Relaxed structures: Fm-3m Pt(110) on C2/m In2Ge2O7(110)

5 cells of Pt(110) on 2 of In2Ge2O7(110), with [1-1-2] along [001]; the film is strained by +2.6% and −3.6% in the plane and +1.2% along its normal. The learned potential PET-MAD placed the film on the substrate, for up to three pairs of terminations. DFT then relaxed up to 6 Å on each side of the interface, with the rest of the substrate held and the rest of the film rigid, and the same atoms of each slab alone.

The strained slab of Fm-3m Pt(110) alone (Pt45), relaxed in r2SCAN+rVV10:
45
Lattice="4.9385 0 0 -1.428 10.9699 0 0 0 25.6" pbc="T T F"
Pt 1.703 1.24 7.336
Pt 3.393 3.434 7.336
Pt 0.144 5.628 7.336
Pt 1.834 7.822 7.336
Pt 3.524 10.016 7.336
Pt 4.141 1.228 8.545
Pt 0.893 3.422 8.545
Pt 2.582 5.616 8.544
Pt -0.666 7.81 8.545
Pt 1.024 10.004 8.544
Pt 1.608 1.201 10.044
Pt 3.298 3.395 10.044
Pt 0.049 5.589 10.044
Pt 1.739 7.783 10.044
Pt 3.429 9.977 10.044
Pt 4.053 1.194 11.396
Pt 0.804 3.388 11.396
Pt 2.494 5.582 11.396
Pt -0.755 7.776 11.397
Pt 0.935 9.97 11.396
Pt 1.58 1.197 12.807
Pt 3.27 3.391 12.807
Pt 0.021 5.585 12.807
Pt 1.711 7.779 12.807
Pt 3.401 9.973 12.807
Pt 4.05 1.197 14.185
Pt 0.801 3.391 14.185
Pt 2.491 5.585 14.185
Pt -0.758 7.779 14.185
Pt 0.932 9.973 14.185
Pt 1.583 1.197 15.592
Pt 3.273 3.391 15.592
Pt 0.024 5.585 15.592
Pt 1.714 7.779 15.592
Pt 3.404 9.973 15.592
Pt 4.055 1.196 17.079
Pt 0.806 3.39 17.079
Pt 2.496 5.584 17.079
Pt -0.753 7.778 17.079
Pt 0.937 9.972 17.079
Pt 1.586 1.196 18.301
Pt 3.276 3.39 18.301
Pt 0.027 5.584 18.301
Pt 1.717 7.778 18.301
Pt 3.407 9.972 18.301
